Relaxed surfaces of Lu3ScGa2Sr9O18 (P-3c1)

Miller indices refer to the conventional cell with roughly a = 9.8 Å, c = 11.3 Å. A slab's termination, or an adsorbate's site, needn't be the most stable one. Unless it was free, the lattice is the bulk crystal's, which may come from another functional.

A (11-20) slab (12 Ga, 18 Lu, 108 O, 6 Sc and 54 Sr atoms), relaxed in r2SCAN:
198
Lattice="11.2477 0 0 0 16.9932 0 0 0 28.8326" pbc="T T F"
O 9.894 0.393 7.938
Sr 6.502 2.478 7.926
Sr 2.901 3.3 7.94
Sr 2.723 13.693 7.94
Sr 10.37 14.515 7.926
O 6.978 16.6 7.938
O 10.636 5.476 8.014
O 2.492 5.885 8.006
Sr 10.227 8.05 7.962
Sr 6.645 8.943 7.962
O 3.132 11.109 8.006
O 6.236 11.517 8.014
Sr 10.291 2.908 8.357
Sr 2.812 8.497 8.359
Sr 6.58 14.086 8.357
O 4.329 1.384 8.538
O 1.294 15.61 8.538
O 5.043 4.307 8.589
O 8.099 7.042 8.601
O 8.772 9.951 8.601
O 0.58 12.686 8.589
O 8.114 4.085 8.843
O 8.757 12.909 8.843
O 1.315 1.673 8.875
O 5.014 7.284 8.861
O 0.609 9.709 8.861
O 4.309 15.321 8.875
Lu 2.812 0 9.402
Sc 0.026 0.109 9.38
Lu 6.562 5.682 9.381
Lu 10.309 11.311 9.381
Sc 5.597 16.884 9.38
Lu 8.436 0 9.486
Ga 9.342 5.593 9.469
Lu 0.946 5.673 9.537
Ga 3.781 5.766 9.462
Ga 1.842 11.227 9.462
Lu 4.678 11.32 9.537
Ga 7.529 11.4 9.469
O 6.891 1.491 10.104
O 9.98 15.502 10.104
O 2.523 4.215 10.2
O 10.618 7.135 10.207
O 6.254 9.859 10.207
O 3.101 12.778 10.2
O 9.969 1.344 10.525
O 10.631 4.326 10.489
O 2.505 7.021 10.471
O 3.119 9.972 10.471
O 6.241 12.667 10.489
O 6.902 15.649 10.525
Sr 4.668 2.831 10.876
Sr 8.436 8.497 10.874
Sr 0.956 14.162 10.876
O 5.03 5.559 11.034
O 8.105 5.769 11.034
O 8.766 11.224 11.034
O 0.593 11.434 11.034
O 4.299 0.148 11.073
O 1.325 16.845 11.073
Sr 0.969 2.565 11.348
Sr 8.409 3.097 11.325
Sr 4.695 8.215 11.312
Sr 0.929 8.779 11.312
Sr 8.462 13.896 11.325
Sr 4.655 14.428 11.348
Sr 6.564 0.249 12.61
Sr 2.81 5.392 12.61
Sr 10.294 5.894 12.596
Sr 6.578 11.099 12.596
Sr 2.814 11.601 12.61
Sr 10.308 16.744 12.61
O 3.127 2.674 12.835
O 6.216 2.991 12.813
O 6.94 8.271 12.803
O 9.931 8.723 12.803
O 10.655 14.002 12.813
O 2.496 14.319 12.835
Sr 6.572 5.632 13.041
Sr 10.3 11.361 13.041
Sr 2.812 0 13.065
O 1.291 7.184 13.414
O 4.333 9.809 13.414
O 8.731 1.525 13.475
O 0.613 4.134 13.489
O 5.011 12.859 13.489
O 8.14 15.468 13.475
O 8.735 4.288 13.734
O 8.137 12.705 13.734
O 0.608 1.363 13.76
O 4.325 6.977 13.77
O 1.299 10.017 13.77
O 5.016 15.63 13.76
Ga 1.863 2.824 14.426
Lu 4.673 2.827 14.431
Ga 7.487 2.824 14.407
Lu 10.296 2.827 14.401
Sc 0 8.497 14.416
Lu 2.812 8.497 14.392
Sc 5.624 8.497 14.416
Lu 8.436 8.497 14.44
Lu 0.951 14.166 14.431
Ga 3.761 14.169 14.426
Lu 6.575 14.166 14.401
Ga 9.385 14.169 14.407
O 6.232 1.363 15.073
O 3.111 4.288 15.098
O 9.949 6.977 15.063
O 6.923 10.017 15.063
O 2.513 12.705 15.098
O 10.64 15.63 15.073
O 6.237 4.134 15.344
O 10.634 12.859 15.344
O 3.107 1.525 15.357
O 6.915 7.184 15.419
O 9.957 9.809 15.419
O 2.516 15.468 15.357
Sr 8.436 0 15.767
Sr 0.948 5.632 15.791
Sr 4.676 11.361 15.791
O 8.751 2.674 15.998
O 0.592 2.991 16.019
O 1.317 8.271 16.029
O 4.307 8.723 16.029
O 5.031 14.002 16.019
O 8.12 14.319 15.998
Sr 0.94 0.249 16.223
Sr 8.433 5.392 16.222
Sr 4.67 5.894 16.236
Sr 0.954 11.099 16.236
Sr 8.438 11.601 16.222
Sr 4.684 16.744 16.223
Sr 6.593 2.565 17.485
Sr 2.785 3.097 17.508
Sr 10.319 8.215 17.521
Sr 6.553 8.779 17.521
Sr 2.839 13.896 17.508
Sr 10.279 14.428 17.485
O 9.922 0.148 17.76
O 10.654 5.559 17.799
O 2.482 5.769 17.798
O 3.142 11.224 17.798
O 6.217 11.434 17.799
O 6.949 16.845 17.76
Sr 10.292 2.831 17.956
Sr 2.812 8.497 17.958
Sr 6.58 14.162 17.956
O 4.346 1.344 18.308
O 5.007 4.326 18.343
O 0.617 12.667 18.343
O 1.278 15.649 18.308
O 8.129 7.021 18.361
O 8.743 9.972 18.361
O 8.147 4.215 18.633
O 4.994 7.135 18.626
O 0.63 9.859 18.626
O 8.725 12.778 18.633
O 1.267 1.491 18.728
O 4.357 15.502 18.728
Lu 2.812 0 19.347
Lu 6.57 5.673 19.295
Lu 10.302 11.32 19.295
Lu 8.436 0 19.431
Ga 3.719 5.593 19.363
Ga 9.405 5.766 19.371
Ga 7.466 11.227 19.371
Ga 1.905 11.4 19.363
Sc 5.65 0.109 19.453
Lu 0.939 5.682 19.451
Lu 4.685 11.311 19.451
Sc 11.221 16.884 19.453
O 6.939 1.673 19.957
O 2.49 4.085 19.99
O 10.638 7.284 19.972
O 6.233 9.709 19.972
O 3.134 12.909 19.99
O 9.932 15.321 19.957
O 10.667 4.307 20.244
O 2.476 7.042 20.231
O 3.148 9.951 20.231
O 6.204 12.686 20.244
O 9.953 1.384 20.295
O 6.918 15.61 20.295
Sr 4.667 2.908 20.475
Sr 8.436 8.497 20.474
Sr 0.956 14.086 20.475
O 5.012 5.476 20.819
O 8.116 5.885 20.827
O 8.755 11.109 20.827
O 0.612 11.517 20.819
O 4.27 0.393 20.895
Sr 0.878 2.478 20.907
Sr 8.525 3.3 20.892
Sr 4.603 8.05 20.871
Sr 1.021 8.943 20.871
Sr 8.346 13.693 20.892
Sr 4.746 14.515 20.907
O 1.354 16.6 20.895

A (01-11) slab (8 Ga, 12 Lu, 72 O, 4 Sc and 36 Sr atoms), relaxed in r2SCAN with the first 56 atoms held:
132
Lattice="9.811 0 0 -4.9055 14.0962 0 0 0 29.5531" pbc="T T F"
O 0.929 8.528 11.974
Sr -3.572 10.574 12.101
Lu 0 10.557 12.078
O 5.541 3.168 12.209
O 0.943 12.582 12.177
Sr 1.762 6.047 12.281
O 1.596 1.019 12.374
Sc 4.906 5.121 12.634
O -1.596 9.224 12.895
Sr 8.049 4.196 12.988
O 4.27 7.075 13.06
O 3.962 11.757 13.092
Sr -1.333 13.765 13.168
Lu 4.906 13.782 13.191
O 8.882 1.715 13.295
O -0.654 6.427 13.359
Sr 3.111 9.239 13.42
O 3.273 4.208 13.585
Ga 0 8.316 13.77
O -3.308 12.44 13.996
Sr 6.716 7.438 14.124
O 5.902 0.884 14.195
O 0.667 10.194 14.179
Sr 1.316 2.878 14.329
Lu 4.906 2.878 14.329
O 5.902 4.872 14.464
O 5.572 9.658 14.48
Sr 1.811 12.413 14.535
O 1.597 7.412 14.663
Ga 4.906 11.535 14.888
O 3.273 1.548 15.073
Sr -1.795 10.613 15.239
O 4.251 13.424 15.299
O -0.929 4.04 15.364
Lu 0 6.07 15.467
Sr 3.572 6.087 15.49
O -0.943 8.095 15.567
O -0.636 12.777 15.598
Sr 8.049 1.559 15.671
O 3.31 10.628 15.763
Sc 4.906 0.634 16.024
O 1.596 4.736 16.285
Sr -3.144 13.805 16.378
O 5.541 2.588 16.45
O 5.849 7.269 16.482
Sr 1.333 9.277 16.558
Lu 4.906 9.294 16.581
O 0.654 1.94 16.749
O 5.834 11.324 16.685
Sr 6.7 4.751 16.81
O 1.632 13.817 16.975
Ga 0 3.829 17.16
O 3.308 7.952 17.386
Sr 3.095 2.951 17.514
O -0.667 5.706 17.569
O -0.996 10.492 17.584
O 0.784 4.975 7.717
O 6.583 2.095 8.19
Ga -0.159 6.403 8.367
Sr 3.064 5.308 8.486
O -0.377 8.206 8.457
Lu 4.869 1.075 8.683
O -1.036 13.034 8.664
Sr 8.402 0.945 8.825
Sr -1.398 10.549 8.832
O 3.998 3.017 8.942
O 4.025 7.798 8.869
O -1.562 5.471 9.228
Sc 4.996 9.616 9.257
O 5.339 11.544 9.349
Sr 6.323 4.008 9.63
O 1.607 13.722 9.613
O 0.862 1.986 9.701
Lu 0.068 4.071 9.73
Sr 1.738 8.603 9.67
O 0.995 6.194 10.024
O 0.701 10.841 10.019
Sr -3.079 13.661 9.981
O 6.556 8.852 10.135
Ga 0.046 12.837 10.294
O 8.239 2.788 10.648
Sr 3.065 11.983 10.717
O 4.254 0.589 10.82
O 3.923 5.423 10.805
Lu 4.89 7.35 10.89
Sr -1.379 7.352 10.926
O 3.966 9.469 11.013
Sr 3.104 2.771 11.131
O 4.241 14.079 11.14
O -1.628 11.839 11.25
Ga 0.013 1.902 11.486
Sr 6.674 1.008 11.822
O 6.51 6.137 11.762
O 0.679 3.793 11.879
Sr 3.579 12.483 17.599
Lu 0.041 12.453 17.75
O 3.905 0.414 17.889
O 8.214 2.854 17.949
O 4.259 5.13 17.885
Sr -1.761 7.938 17.902
Ga 4.925 7.039 18.266
Sr 1.785 6.068 18.621
O 1.713 11.132 18.561
O 5.469 9.029 18.704
Lu -0.059 1.625 18.789
O -3.945 13.623 18.755
Sr 6.308 1.704 18.87
O 0.837 3.572 18.976
O 6.493 6.256 19.084
O 0.598 8.213 19.062
Sr -3.163 11.091 19.055
Sc -0.081 10.182 19.612
O 8.139 0.176 19.657
Sr 3.07 9.114 19.691
Lu 4.84 4.743 19.937
O -0.452 12.367 19.902
O 3.581 2.948 20.033
Sr -1.448 4.942 19.976
Sr 3.083 0.358 20.073
O 4.055 6.87 20.095
O -1.739 9.388 20.241
O 6.477 3.591 20.3
Ga 4.826 13.563 20.393
O 4.456 11.805 20.623
Sr 1.952 12.155 20.826
O 0.784 1.062 20.933
O 1.057 5.824 20.939
Sr 6.34 7.916 20.949
Sr 1.602 3.511 21.2
Lu 0.163 7.699 21.182
O 1.195 9.823 21.214
O -1.607 6.784 21.582

A (11-21) slab (12 Ga, 18 Lu, 108 O, 6 Sc and 54 Sr atoms), relaxed in r2SCAN with the first 72 atoms held:
198
Lattice="14.9253 0 0 5.2516 13.9709 0 0 0 28.7664" pbc="T T F"
O 5.637 2.311 12.004
Ga 3.846 9.553 12.074
O 11.727 2.811 12.196
Sr 12.955 5.189 12.298
Sr 9.416 10.3 12.298
Lu 10.984 0.716 12.439
O 10.53 5.699 12.426
O 7.58 12.322 12.359
O 13.207 0.471 12.461
O 14.66 3.077 12.602
Sr 0.939 0.65 12.737
Sc 8.476 5.869 12.819
O 8.803 7.941 12.757
O 8.15 3.797 12.881
Sr 16.013 11.088 12.901
O 17.218 8.661 13.036
O 6.422 6.039 13.211
Lu 5.968 11.022 13.199
O 18.671 11.267 13.177
Sr 7.537 1.438 13.34
Sr 3.998 6.549 13.34
O 14.624 13.387 13.279
O 5.226 8.927 13.441
Ga 13.106 2.185 13.564
O 11.315 9.427 13.634
Sr 3.765 2.942 13.833
O 1.9 4.963 13.845
Sr 12.555 11.837 13.788
Lu 10.595 7.336 13.943
O 12.806 7.021 13.964
O 10.084 12.291 13.961
O 14.35 9.683 14.092
O 3.162 0.529 14.226
Sr 15.498 7.251 14.225
Ga 8.085 12.488 14.322
Sr 10.383 3.71 14.421
O 7.752 10.484 14.433
O 11.537 1.301 14.525
Lu 15.222 3.65 14.687
O 13 3.885 14.676
O 6.092 12.697 14.673
O 9.039 6.006 14.835
Sr 18.545 13.177 14.814
O 14.487 1.553 14.916
Sr 7.126 8.078 14.859
Sc 12.714 8.804 15.067
O 5.69 2.084 15.218
Sr 6.883 4.431 15.321
Sr 18.302 9.529 15.275
O 16.389 11.601 15.299
Lu 10.206 13.957 15.447
O 4.411 4.91 15.461
O 12.428 13.722 15.458
O 8.64 2.335 15.609
O 2.751 7.123 15.702
Sr 15.045 13.897 15.713
Ga 2.419 5.12 15.813
O 2.089 3.108 15.909
Sr 9.931 10.356 15.909
O 11.078 7.924 16.043
O 15.345 5.317 16.174
Lu 14.833 10.271 16.191
O 12.623 10.586 16.171
Sr 1.487 0.694 16.302
Sr 12.874 5.77 16.347
O 8.604 12.644 16.289
O 14.114 8.18 16.501
Ga 7.071 1.451 16.57
O 5.278 8.68 16.693
Sr 12.64 2.198 16.795
Sr 6.505 11.058 16.795
O 10.804 4.22 16.855
O 13.792 6.332 7.835
Sr 9.495 13.084 7.846
O 8.502 10.881 7.891
Sr 15.637 4.396 7.997
Lu 7.951 8.895 8.13
O 7.268 13.715 8.088
O 10.023 8.511 8.157
Sr 12.478 8.572 8.244
O 11.596 11.08 8.154
O 15.224 2.056 8.3
Sc 19.984 13.842 8.32
Sr 7.894 4.87 8.468
O 6.091 7.882 8.565
O 4.923 11.85 8.582
O 8.625 2.703 8.739
Sr 10.513 1.082 8.789
Lu 12.193 5.102 8.785
O 12.84 0.196 8.876
O 10.174 5.532 8.872
Sr 4.388 9.633 8.991
Ga 10.053 10.306 9
O 11.736 3.116 9.21
O 2.723 3.643 9.212
Lu 2.03 1.427 9.343
O 4.412 1.088 9.431
Sr 4.057 5.882 9.408
O 13.718 13.108 9.406
O 16.517 6.421 9.463
Sr 15.365 11.136 9.525
O 5.817 4.004 9.611
Sr 7.051 1.381 9.749
Ga 14.469 6.633 9.667
O 14.738 8.686 9.694
Sr 7.095 11.834 9.849
O 14.241 4.68 9.991
O 8.269 9.344 10.137
Lu 12.062 11.769 10.146
O 9.845 12.002 10.149
O 12.535 6.817 10.235
O 0.499 0.13 10.332
Sr 13.612 2.194 10.279
Sc 4.225 2.887 10.393
Sr 10.053 7.332 10.391
O 11.3 9.672 10.481
O 17.362 10.178 10.633
Sr 9.871 3.671 10.747
Sr 18.547 12.59 10.741
O 7.876 5.757 10.825
Lu 16.578 8.068 10.868
O 3.932 7.85 10.959
O 16.105 12.96 11.061
Sr 6.557 7.98 11.171
O 5.39 10.387 11.151
O 9.213 1.267 11.281
Ga 14.128 13.279 11.314
Sr 16.379 4.467 11.389
O 13.829 11.189 11.441
O 2.648 2.016 11.539
Lu 6.318 4.385 11.681
O 4.125 4.731 11.703
O 12.151 13.417 11.727
Sr 13.192 8.77 11.77
Sr 9.644 13.898 11.753
O 15.081 6.852 11.861
Lu 4.59 6.61 16.886
O 6.752 6.291 16.996
O 18.995 11.508 17.098
Sr 9.408 6.579 17.177
O 8.166 8.947 17.203
Sr 4.321 3.011 17.307
Sc 16.98 11.703 17.321
O 17.262 13.804 17.314
O 5.522 0.651 17.537
O 16.574 9.638 17.502
Sr 16.045 7.27 17.558
Lu 9.191 2.927 17.702
O 6.972 3.16 17.733
O 14.895 11.941 17.74
O 2.938 5.283 17.806
Sr 12.477 12.447 17.798
O 8.473 0.857 18.09
O 14.566 1.35 18.15
Sr 15.833 3.676 18.206
Ga 6.657 8.115 18.211
O 10.359 10.876 18.295
Sr 12.147 8.876 18.411
O 13.408 4.198 18.482
O 2.701 1.67 18.597
Lu 19.015 13.204 18.601
O 11.691 6.323 18.651
O 6.312 12.893 18.675
Sr 9.028 13.203 18.703
Ga 11.266 4.334 18.825
O 11.104 2.367 18.946
O 5.016 7.098 18.998
Sr 3.972 9.541 18.971
O 9.307 4.601 19.141
Sr 10.49 0.004 19.164
Sr 6.861 5.178 19.182
Lu 8.851 9.48 19.302
O 6.477 9.823 19.284
O 7.986 7.336 19.443
O 17.31 11.898 19.395
Sr 6.485 1.428 19.612
Sc 0.902 0.737 19.728
Sr 15.133 10.471 19.72
Lu 13.372 5.825 19.832
O 14.185 8.046 19.95
O 12.763 10.876 19.877
O 15.686 5.711 20.024
O 11.165 13.212 20.017
O 4.725 3.502 20.135
Sr 3.427 5.734 20.076
O 10.526 8.605 20.127
Ga 10.971 11.364 20.113
Sr 13.307 2.463 20.376
O 14.093 0.116 20.537
O 1.046 2.697 20.548
Ga 15.751 7.431 20.545
O 17.304 8.219 20.49
Lu 3.059 2.178 20.592
Sr 10.007 6.473 20.632
O 9.126 11.191 20.648
O 11.984 4.666 20.818
O 2.526 0.169 20.901
Sr 6.897 11.821 20.86

A (11-22) slab (12 Ga, 18 Lu, 108 O, 6 Sc and 54 Sr atoms), relaxed in r2SCAN with the first 82 atoms held:
198
Lattice="14.9253 0 0 0 16.9932 0 0 0 27.5168" pbc="T T F"
O 0.576 12.786 11.608
O 2.119 0.208 11.673
O 4.658 2.999 11.663
Sr 5.092 5.636 11.692
O 13.041 15.684 11.668
Sr 2.468 8.221 11.806
Sr 2.501 14.408 11.769
Lu 14.833 0 11.91
Lu 7.371 8.497 11.91
Sr 4.81 0.276 12.014
Sr 2.187 2.861 12.129
O 5.16 8.289 12.147
Sr 4.778 11.081 12.051
O 2.621 5.498 12.157
O 9.163 9.806 12.152
O 6.703 12.703 12.212
O 8.927 6.979 12.423
O 6.531 15.467 12.41
Ga 0.622 5.664 12.533
Ga 8.085 14.161 12.533
O 7.162 4.29 12.613
O 9.654 12.861 12.65
O 6.989 1.526 12.81
O 13.555 5.816 12.913
Sr 13.968 8.497 12.902
O 9.464 15.628 12.868
O 10.996 2.999 12.952
Sr 11.397 11.081 13.019
Sr 11.364 0.276 13.056
Lu 8.773 2.832 13.133
Lu 1.31 11.329 13.133
Sr 13.654 3.108 13.262
O 14.014 11.177 13.313
Sr 13.654 13.885 13.262
Sr 11.083 5.636 13.379
O 11.544 8.289 13.384
O 3.103 12.629 13.446
O 0.628 15.476 13.382
O 0.391 1.309 13.653
O 2.913 9.862 13.663
Sc 2.027 0 13.758
Sc 9.49 8.497 13.758
O 1.141 7.131 13.854
O 3.663 15.684 13.864
O 3.426 1.517 14.135
O 0.951 4.364 14.071
O 7.436 8.705 14.132
Sr 7.897 11.357 14.138
O 4.966 5.816 14.204
Sr 5.326 3.108 14.254
Sr 5.326 13.885 14.254
Lu 2.744 5.664 14.383
Lu 10.206 14.161 14.383
Sr 7.583 5.912 14.498
Sr 7.615 16.717 14.461
O 9.516 1.366 14.649
Sr 5.011 8.497 14.615
O 5.424 11.177 14.604
O 7.984 13.994 14.564
O 11.99 15.467 14.707
O 9.326 4.132 14.867
O 11.818 12.703 14.904
Ga 10.895 2.832 14.984
Ga 3.432 11.329 14.984
O 12.449 1.526 15.107
O 10.053 10.014 15.094
O 12.276 4.29 15.304
O 9.816 7.187 15.365
O 13.819 8.705 15.369
O 1.433 11.495 15.36
Sr 1.867 14.133 15.388
Sr 14.201 5.912 15.465
Sr 14.169 16.717 15.502
Lu 4.146 0 15.607
Lu 11.609 8.497 15.607
Sr 1.553 2.585 15.748
Sr 1.586 8.772 15.711
O 5.939 1.309 15.849
Sr 13.887 11.357 15.825
O 1.935 16.785 15.844
O 3.478 4.207 15.909
O 14.322 13.994 15.854
O 3.052 10.75 7.541
O 5.492 8.586 7.91
Lu 3.246 8.77 8.022
O 3.882 4.412 8.232
Sr 5.622 5.867 8.227
O 1.483 7.744 8.279
Sr 5.208 11.263 8.336
Sr 8.371 8.458 8.458
O 5.445 13.694 8.458
O 9.771 6.378 8.622
O 12.642 4.218 9.03
Ga 11.414 5.733 9.012
Ga 3.787 14.06 9.121
O 1.958 14.254 9.074
O 10.175 9.862 9.246
O 14.187 11.438 9.228
O 10.6 12.765 9.19
O 12.681 7.075 9.344
Sr 14.521 8.66 9.339
Sr 2.263 16.868 9.304
Sr 14.757 2.601 9.398
Sr 2.11 5.667 9.358
Lu 11.888 11.242 9.404
Lu 4.478 2.857 9.471
Sr 1.9 11.465 9.509
O 2.305 2.279 9.608
O 14.685 16.832 9.608
O 4.032 6.954 9.728
Sr 14.455 13.84 9.695
O 6.3 4.205 9.853
O 6.076 1.344 10.048
Sc 5.303 8.491 10.001
O 3.657 9.722 9.996
O 7.036 7.225 10.136
Sc 12.672 16.929 10.149
O 10.767 0.16 10.27
O 6.74 10.045 10.288
O 4.246 15.52 10.282
Sr 11.048 2.825 10.511
Sr 8.682 11.605 10.482
O 4.004 12.727 10.477
O 8.174 14.389 10.549
Sr 8.484 5.322 10.586
Lu 6.056 14.15 10.626
Lu 13.461 5.586 10.732
Sr 8.177 0.093 10.763
Sr 10.905 8.219 10.841
Sr 10.67 14.355 10.826
O 8.711 2.674 10.948
O 11.18 5.38 10.943
O 0.273 6.901 11.031
O 12.71 9.854 11.029
O 13.227 1.5 11.249
Ga 6.676 2.822 11.194
O 0.103 4.098 11.184
O 12.623 12.61 11.187
Ga 14.063 11.259 11.294
O 0.729 10.008 11.4
O 3.325 6.985 16.117
Ga 4.916 5.734 16.223
O 6.356 4.383 16.33
O 3.951 12.895 16.332
Ga 12.304 14.171 16.323
O 5.752 15.493 16.268
O 6.27 7.139 16.488
O 3.781 10.092 16.485
O 7.799 11.613 16.574
O 10.269 14.319 16.569
Sr 8.309 2.638 16.691
Sr 8.075 8.774 16.676
Lu 5.519 11.407 16.785
Sr 10.802 16.9 16.754
Lu 12.923 2.843 16.891
Sr 10.496 11.671 16.931
O 10.806 2.604 16.968
O 0.05 4.266 17.04
Sr 10.297 5.389 17.035
Sr 7.931 14.169 17.006
O 14.734 1.474 17.235
O 12.239 6.948 17.229
O 8.212 16.833 17.247
Sc 6.307 0.064 17.368
O 11.943 9.769 17.381
O 0.397 7.271 17.521
Sc 13.677 8.502 17.516
O 12.903 15.649 17.469
O 12.68 12.788 17.663
Sr 4.524 3.153 17.822
O 0.022 10.039 17.789
O 4.295 0.161 17.909
O 1.749 14.714 17.909
Sr 2.154 5.528 18.007
Lu 14.502 14.137 18.046
Lu 7.092 5.751 18.113
Sr 4.223 14.393 18.118
Sr 1.791 0.125 18.213
Sr 4.459 8.333 18.178
O 6.299 9.918 18.173
Sr 1.944 11.326 18.159
O 8.38 4.228 18.327
O 4.792 5.555 18.288
O 8.805 7.131 18.271
O 2.097 2.74 18.443
Ga 0.267 2.933 18.396
Ga 7.565 11.26 18.505
O 6.338 12.775 18.487
O 9.208 10.615 18.894
O 13.534 3.299 19.058
Sr 10.608 8.536 19.059
Sr 13.771 5.73 19.181
O 2.572 9.249 19.237
Sr 13.357 11.126 19.289
O 0.172 12.581 19.285
Lu 0.808 8.223 19.494
O 13.487 8.407 19.607
O 1.002 6.243 19.976
